Relaxed surfaces of Be4SiP4 (P63mc)

Miller indices refer to the conventional cell with roughly a = 7.2 Å, c = 6.0 Å. A slab's termination, or an adsorbate's site, needn't be the most stable one. Unless it was free, the lattice is the bulk crystal's, which may come from another functional.

A (10-10) slab (16 Be, 16 P and 4 Si atoms), relaxed in r2SCAN:
36
Lattice="5.9871 0 0 0 7.1432 0 0 0 24.2083" pbc="T T F"
P 0.781 3.572 6.729
Be 3.07 0 6.933
P 1.025 0 7.209
Si 2.761 3.572 7.437
P 3.942 1.718 7.848
P 3.942 5.426 7.848
Be 0.166 1.898 7.892
Be 0.166 5.246 7.892
Be 2.733 0 8.968
Be 0.334 0 9.112
P 0.904 1.816 10.041
P 0.904 5.327 10.041
Be 3.116 1.86 10.061
Be 3.116 5.283 10.061
P 3.875 0 10.929
P 3.79 3.572 11.045
Be 0.089 0 11.183
Si 0.022 3.572 11.181
Si 3.016 0 13.028
Be 3.082 3.572 13.025
P 0.796 0 13.163
P 0.882 3.572 13.279
Be 0.123 1.711 14.147
Be 0.123 5.432 14.147
P 3.898 1.755 14.167
P 3.898 5.388 14.167
Be 3.327 3.572 15.096
Be 5.726 3.572 15.24
Be 3.16 1.674 16.317
Be 3.16 5.469 16.317
P 0.949 1.854 16.36
P 0.949 5.289 16.36
Si 5.755 0 16.771
P 4.019 3.572 17
Be 0.076 3.572 17.275
P 3.775 0 17.48
